Relaxed structures from a DFT study of the aqueous equilibrium [Cu(C6H6O7)(H2O)3] ⇌ [Cu(C6H5O7)(H2O)3]⁻ + H⁺; ligand, in any protonation state: citrate

They can include metastable forms and fragments. Learned potentials proposed many of the starting structures.

A dissolved species (6 C, 1 Cu, 10 H and 9 O atoms, doublet), relaxed in B3LYP-D4 in a continuum of water:
26
pbc="F F F"
Cu -1.038 -1.112 1.447
O 0.231 -0.745 -0.406
C 0.024 0.664 -0.58
C -1.344 0.857 -1.248
C -2.615 0.342 -0.568
O -2.563 -0.452 0.445
O -3.699 0.694 -1.061
C 1.111 1.246 -1.493
C 2.498 1.082 -0.931
O 3.37 1.965 -1.405
O 2.81 0.205 -0.138
C 0.035 1.381 0.806
O -0.362 0.689 1.812
O 0.388 2.563 0.879
H -1.495 1.928 -1.445
H -1.309 0.363 -2.233
H 0.919 2.304 -1.71
H 1.089 0.708 -2.456
O 0.282 -1.845 2.786
O -1.842 -2.964 1.341
H 1.17 -0.869 -0.159
H 4.261 1.781 -1.047
H 1.064 -1.274 2.884
H 0.625 -2.735 2.6
H -2.405 -3.077 0.556
H -1.207 -3.7 1.322

A dissolved species (6 C, 1 Cu, 14 H and 11 O atoms, doublet), relaxed in B3LYP-D4 in a continuum of water:
32
pbc="F F F"
Cu 0.573 -1.453 0.499
O 0.268 0.504 0.143
C -1.008 0.75 -0.477
C -1.624 2.018 0.136
C -1.607 2.043 1.669
O -2.573 2.518 2.292
O -0.538 1.59 2.224
C -0.8 0.873 -2.011
C 0.501 1.558 -2.344
O 0.434 2.885 -2.33
O 1.535 0.957 -2.596
C -1.919 -0.49 -0.266
O -1.321 -1.576 0.081
O -3.13 -0.409 -0.483
H -2.648 2.14 -0.236
H -1.04 2.891 -0.198
H -0.757 -0.126 -2.462
H -1.645 1.424 -2.443
O -0.039 -1.11 2.839
O 0.71 -3.468 0.803
O 1.395 -1.716 -1.687
O 2.493 -1.134 1.084
H 0.174 0.949 1.073
H 1.312 3.267 -2.524
H -0.293 -0.163 2.845
H 0.688 -1.175 3.477
H -0.154 -3.86 1.015
H 1.296 -3.719 1.538
H 1.541 -0.825 -2.072
H 2.254 -2.163 -1.741
H 2.796 -1.724 1.795
H 3.126 -1.257 0.356

A dissolved species (6 C, 1 Cu, 12 H and 10 O atoms, doublet), relaxed in B3LYP-D4 in a continuum of water:
29
pbc="F F F"
Cu 1.493 -1.102 -0.033
O -0.476 -0.184 -0.795
C -1.042 0.339 0.41
C -0.329 1.636 0.846
C 1.183 1.638 1.085
O 1.921 0.644 0.747
O 1.667 2.665 1.596
C -2.544 0.598 0.209
C -2.86 1.507 -0.953
O -2.131 1.69 -1.916
O -4.058 2.076 -0.849
C -0.841 -0.74 1.509
O 0.165 -1.521 1.372
O -1.621 -0.779 2.47
H -0.503 2.407 0.078
H -0.802 2.01 1.766
H -3.054 -0.357 -0.005
H -2.997 1.005 1.121
O 2.766 -0.684 -1.597
O 1.199 -2.944 -0.875
O 3.251 -2.054 1.214
H 2.391 -0.864 -2.475
H 0.391 -3.353 -0.519
H 3.793 -2.669 0.695
H -0.658 0.459 -1.507
H 3.87 -1.362 1.495
H 2.996 0.261 -1.604
H 1.073 -2.927 -1.839
H -4.245 2.606 -1.648

A dissolved species (6 C, 1 Cu, 12 H and 10 O atoms, doublet), relaxed in B3LYP-D4 in a continuum of water:
29
pbc="F F F"
Cu -1.489 0.656 0.649
O -0.062 -0.048 -1.067
C 0.939 -0.716 -0.292
C 0.4 -2.107 0.068
C -0.905 -2.251 0.856
O -1.665 -1.244 1.095
O -1.205 -3.399 1.23
C 2.222 -0.879 -1.12
C 2.825 0.44 -1.525
O 2.183 1.475 -1.634
O 4.126 0.372 -1.788
C 1.24 0.086 1.013
O 0.289 0.8 1.489
O 2.356 -0.017 1.541
H 1.174 -2.655 0.625
H 0.247 -2.661 -0.873
H 1.975 -1.419 -2.05
H 2.967 -1.48 -0.585
O -1.418 2.638 0.128
O -3.299 0.555 -0.32
O -2.54 1.294 2.653
H 0.35 0.76 -1.431
H 4.45 1.244 -2.09
H -0.506 2.974 0.157
H -1.731 2.824 -0.773
H -3.525 -0.369 -0.522
H -3.323 1.02 -1.173
H -2.623 0.519 3.231
H -3.453 1.587 2.509

A dissolved species (6 C, 1 Cu, 14 H and 11 O atoms, doublet), relaxed in B3LYP-D4 in a continuum of water:
32
pbc="F F F"
Cu 1.952 0.142 -0.976
O -3.214 -1.746 1.448
C -2.051 -1.077 0.945
C -2.023 -1.28 -0.586
C -0.817 -0.726 -1.316
O 0.248 -0.668 -0.608
O -0.891 -0.399 -2.519
C -2.284 0.399 1.331
C -1.197 1.4 0.986
O -1.315 2.232 0.088
O -0.116 1.376 1.732
C -0.818 -1.755 1.636
O 0.007 -1.045 2.307
O -0.745 -2.99 1.518
H -2.94 -0.859 -1.021
H -2.034 -2.364 -0.788
H -3.208 0.725 0.838
H -2.436 0.438 2.42
O 2.424 -0.465 0.903
O 1.635 0.118 -2.968
O 3.894 0.603 -1.266
O 1.366 2.329 -0.846
H 4.05 1.225 -1.997
H 1.619 -0.731 1.409
H 1.818 0.977 -3.384
H 0.439 2.431 -0.535
H -3.066 -2.702 1.347
H 1.898 2.813 -0.196
H 0.64 -0.02 -3.013
H 2.882 0.193 1.451
H 4.336 0.991 -0.491
H -0.053 0.432 2.151

A dissolved species (6 C, 1 Cu, 10 H and 9 O atoms, doublet), relaxed in B3LYP-D4 in a continuum of water:
26
pbc="F F F"
Cu 1.428 0.232 -0.973
O 0.573 -0.67 0.479
C -0.825 -0.502 0.353
C -1.29 0.782 1.067
C -0.642 2.066 0.613
O 0.33 2.166 -0.122
O -1.24 3.136 1.131
C -1.534 -1.708 1.009
C -1.029 -3.062 0.544
O -1.743 -4.055 0.49
O 0.256 -3.125 0.236
C -1.203 -0.413 -1.159
O -2.373 -0.554 -1.53
O -0.221 -0.165 -1.956
H -2.381 0.9 0.993
H -1.06 0.684 2.142
H -2.619 -1.659 0.86
H -1.343 -1.666 2.095
O 2.314 1.001 -2.607
O 3.195 0.332 0.013
H -0.773 3.946 0.846
H 0.631 -2.162 0.312
H 1.699 1.448 -3.213
H 3.034 1.634 -2.445
H 3.084 0.29 0.978
H 3.734 1.123 -0.157

A dissolved species (6 C, 1 Cu, 14 H and 11 O atoms, doublet), relaxed in B3LYP-D4 in a continuum of water:
32
pbc="F F F"
Cu 1.197 -0.08 2.348
O 0.438 -2.124 -1.827
C -0.394 -0.978 -1.713
C -1.471 -1.241 -0.649
C -1.002 -1.112 0.789
O 0.266 -1.109 0.981
O -1.847 -0.997 1.704
C -1.034 -0.739 -3.113
C -1.855 0.52 -3.248
O -2.979 0.669 -2.801
O -1.232 1.477 -3.943
C 0.483 0.246 -1.326
O 1.735 0.085 -1.386
O -0.113 1.297 -0.986
H -2.322 -0.559 -0.774
H -1.864 -2.26 -0.797
H -0.224 -0.727 -3.852
H -1.697 -1.592 -3.323
O 0.437 1.94 1.62
O 2.764 -0.033 1.085
O -0.243 -0.464 3.682
O 2.387 0.616 3.824
H 1.352 -1.775 -1.809
H -1.802 2.268 -3.994
H 0.226 1.808 0.663
H -0.406 2.176 2.035
H 3.367 0.713 1.235
H 2.445 0.053 0.141
H -0.495 0.308 4.216
H -1.024 -0.675 3.078
H 3.007 1.315 3.555
H 1.9 0.976 4.585

A dissolved species with 12 outer waters (6 C, 1 Cu, 36 H and 22 O atoms, doublet), relaxed in B3LYP-D4 in a continuum of water:
65
pbc="F F F"
Cu -1.486 -0.22 0.219
O 0.1 -0.588 -1.517
C 1.141 -1.251 -0.787
C 0.742 -2.727 -0.661
C -0.663 -3.032 -0.15
O -1.286 -2.166 0.567
O -1.158 -4.144 -0.409
C 2.466 -1.132 -1.555
C 2.937 0.3 -1.644
O 2.141 1.243 -1.656
O 4.233 0.45 -1.726
C 1.291 -0.581 0.611
O 0.286 0.049 1.078
O 2.383 -0.668 1.203
H 1.444 -3.231 0.023
H 0.855 -3.208 -1.642
H 2.302 -1.492 -2.584
H 3.243 -1.76 -1.106
O -1.676 1.712 -0.352
O -3.239 -0.592 -0.71
O -2.621 0.235 2.261
H 0.441 0.299 -1.756
H 4.505 1.444 -1.762
H -0.846 2.263 -0.234
H -2.386 2.176 0.119
H -3.463 -1.565 -0.702
H -3.227 -0.319 -1.674
H -2.793 -0.679 2.589
H -3.488 0.551 1.916
O -3.831 -3.233 -0.664
H -4.194 -3.565 -1.499
H -2.961 -3.683 -0.564
O 5.005 2.896 -1.674
H 4.714 3.418 -2.438
H 4.513 3.273 -0.891
O 0.601 3.071 -0.047
H 1.203 2.432 -0.474
H 0.688 2.91 0.922
O -2.883 -2.48 2.746
H -3.767 -2.808 2.522
H -2.363 -2.555 1.911
O 3.671 3.771 0.494
H 2.751 3.948 0.235
H 3.6 3.01 1.126
O -1.744 2.192 3.982
H -2.102 1.475 3.402
H -2.359 2.933 3.873
O 4.311 -2.669 1.207
H 3.641 -1.953 1.144
H 5.162 -2.206 1.217
O 0.65 2.268 2.614
H -0.162 2.393 3.16
H 0.513 1.39 2.189
O -3.19 0.017 -3.293
H -2.872 0.919 -3.454
H -2.445 -0.575 -3.57
O -4.844 1.044 0.836
H -4.45 0.437 0.17
H -5.704 0.658 1.06
O -1.146 -1.73 -3.692
H -0.586 -1.653 -4.478
H -0.598 -1.387 -2.949
O 3.365 1.742 2.324
H 2.501 2.055 2.666
H 3.132 0.876 1.928

A dissolved species with 12 outer waters (6 C, 1 Cu, 34 H and 21 O atoms, doublet), relaxed in B3LYP-D4 in a continuum of water:
62
pbc="F F F"
Cu 0.751 0.261 -0.148
O -1.367 0.218 0.729
C -1.157 -0.545 1.927
C -0.584 0.397 2.994
C 0.598 1.299 2.644
O 1.198 1.223 1.515
O 0.948 2.12 3.518
C -2.496 -1.126 2.415
C -3.116 -2.037 1.385
O -3.666 -3.126 1.845
O -3.093 -1.735 0.184
C -0.15 -1.696 1.63
O 0.767 -1.461 0.775
O -0.27 -2.782 2.223
H -1.389 1.067 3.331
H -0.288 -0.194 3.874
H -3.194 -0.288 2.576
H -2.368 -1.651 3.368
O 0.972 1.964 -1.116
O 0.785 -0.752 -1.866
H -1.989 -0.299 0.168
H -4.047 -3.726 1.105
H 0.733 1.965 -2.07
H 0.686 2.811 -0.68
H 0.604 -0.219 -2.676
H 0.304 -1.639 -1.908
O 4.009 3.286 -1.651
H 3.813 3.023 -0.716
H 3.417 4.034 -1.824
O 3.567 2.615 0.98
H 2.774 2.055 1.139
H 3.319 3.443 1.433
O -0.285 -3.142 -1.974
H -0.031 -3.675 -1.182
H -1.261 -3.236 -2.035
O -4.526 -4.778 0.042
H -5.482 -4.729 -0.115
H -4.107 -4.463 -0.794
O 3.564 -1.058 -2.13
H 3.781 -1.861 -2.627
H 2.587 -1.079 -2.025
O -2.145 2.936 0.921
H -1.897 1.992 0.875
H -1.325 3.414 0.678
O 0.267 4.189 0.182
H 0.85 4.353 0.969
H 0.24 5.022 -0.312
O 0.81 1.23 -3.707
H 1.8 1.308 -3.8
H 0.42 1.493 -4.553
O 1.867 4.412 2.373
H 1.577 3.609 2.88
H 1.769 5.162 2.978
O 3.499 1.332 -3.571
H 3.68 2.018 -2.884
H 3.621 0.474 -3.102
O -3.086 -3.454 -1.918
H -3.561 -3.121 -2.695
H -3.174 -2.751 -1.231
O 0.417 -4.634 0.259
H 0.213 -4.058 1.032
H -0.154 -5.41 0.365

A dissolved species (6 C, 1 Cu, 9 H and 9 O atoms, charge -1, doublet), relaxed in B3LYP-D4 in a continuum of water:
25
pbc="F F F"
Cu 1.572 1.051 0.321
O 0.335 -0.794 0.125
C -0.905 -0.242 -0.339
C -0.774 0.041 -1.841
C 0.314 0.994 -2.343
O 1.262 1.397 -1.571
O 0.262 1.335 -3.538
C -2.028 -1.258 -0.085
C -2.152 -1.688 1.383
O -1.085 -1.68 2.081
O -3.274 -2.053 1.806
C -1.201 1.095 0.408
O -0.184 1.753 0.839
O -2.369 1.486 0.534
H -1.735 0.413 -2.224
H -0.589 -0.921 -2.349
H -2.988 -0.87 -0.443
H -1.801 -2.165 -0.671
O 3.508 0.665 -0.136
O 2.106 1.031 2.273
H 0.089 -1.2 1.007
H 3.615 0.343 -1.047
H 3.963 0.018 0.43
H 1.333 0.922 2.852
H 2.726 0.325 2.527

A dissolved species (6 C, 1 Cu, 11 H and 10 O atoms, charge -1, doublet), relaxed in B3LYP-D4 in a continuum of water:
28
pbc="F F F"
Cu 0.586 1.4 0.54
O -0.612 -0.097 0.731
C -0.985 -0.588 -0.536
C 0.002 -1.703 -1
C 1.451 -1.249 -0.829
O 2.05 -1.536 0.248
O 1.956 -0.541 -1.753
C -2.422 -1.155 -0.454
C -2.659 -2.087 0.721
O -1.984 -1.822 1.827
O -3.463 -3.01 0.68
C -0.973 0.592 -1.543
O -0.419 1.677 -1.116
O -1.472 0.477 -2.669
H -0.175 -2.594 -0.381
H -0.201 -1.953 -2.051
H -2.699 -1.675 -1.379
H -3.128 -0.318 -0.317
O 2.416 1.851 -0.615
O 0.507 3.374 1.362
O 1.752 0.589 2
H -1.327 -1.049 1.607
H 2.459 0.998 -1.121
H 3.207 1.854 -0.054
H 0.181 4.032 0.727
H 1.363 3.719 1.666
H 2.58 1.07 2.161
H 2.011 -0.254 1.549

A dissolved species (6 C, 1 Cu, 7 H and 8 O atoms, charge -1, doublet), relaxed in B3LYP-D4 in a continuum of water:
22
pbc="F F F"
Cu 0.409 0.794 1.54
O -1.613 -1.044 -1.866
C -0.8 -0.318 -0.953
C 0.259 0.457 -1.784
C 1.293 1.42 -1.179
O 1.995 2.042 -1.994
O 1.462 1.563 0.092
C -0.12 -1.366 -0.018
C -0.784 -1.63 1.337
O -0.49 -0.801 2.29
O -1.54 -2.597 1.498
C -1.721 0.721 -0.254
O -1.254 1.358 0.755
O -2.84 0.927 -0.738
H -0.282 1.034 -2.55
H 0.846 -0.3 -2.331
H 0.931 -1.092 0.162
H -0.094 -2.3 -0.592
O 1.938 0.769 2.82
H -2.427 -0.513 -1.977
H 2.807 0.931 2.415
H 2.026 -0.056 3.328

A dissolved species (6 C, 1 Cu, 11 H and 10 O atoms, charge -1, doublet), relaxed in B3LYP-D4 in a continuum of water:
28
pbc="F F F"
Cu -0.237 -0.561 -1.485
O 0.169 0.894 -0.287
C -0.471 0.695 0.952
C -0.819 2.071 1.567
C 0.327 3.069 1.551
O 0.458 3.936 2.406
O 1.159 2.992 0.527
C 0.457 -0.102 1.921
C 1.028 -1.338 1.228
O 2.159 -1.244 0.667
O 0.302 -2.377 1.19
C -1.787 -0.087 0.704
O -1.914 -0.594 -0.477
O -2.642 -0.199 1.591
H -1.625 2.533 0.971
H -1.183 1.968 2.596
H 1.281 0.558 2.224
H -0.115 -0.392 2.814
O 1.735 -0.638 -1.99
O -0.988 -0.494 -3.494
O -0.27 -2.757 -1.414
H 0.892 2.15 -0.02
H 1.96 -1.375 -2.581
H 2.117 -0.877 -1.106
H -1.919 -0.76 -3.564
H -0.516 -1.065 -4.122
H 0.46 -3.154 -1.913
H -0.017 -2.853 -0.458

A dissolved species (6 C, 1 Cu, 11 H and 10 O atoms, charge -1, doublet), relaxed in B3LYP-D4 in a continuum of water:
28
pbc="F F F"
Cu -1.04 -1.127 -0.091
O 0.387 0.017 -0.667
C 0.674 1.005 0.305
C 1.806 0.528 1.251
C 1.478 -0.796 1.949
O 1.884 -1.871 1.399
O 0.805 -0.755 3.01
C 1.137 2.292 -0.415
C 0.219 2.756 -1.531
O 0.063 3.935 -1.821
O -0.38 1.797 -2.215
C -0.614 1.293 1.131
O -1.558 0.424 1.006
O -0.696 2.294 1.853
H 1.989 1.307 2.006
H 2.71 0.408 0.637
H 2.112 2.084 -0.889
H 1.282 3.113 0.297
O 0.103 -2.85 -0.315
O -2.545 -2.253 0.683
O -2.08 -1.17 -2.085
H -1.586 -0.682 -2.763
H 0.478 -2.902 -1.21
H -2.28 -3.172 0.856
H -2.874 -1.911 1.531
H -0.144 0.902 -1.737
H -2.202 -2.058 -2.456
H 0.87 -2.608 0.279
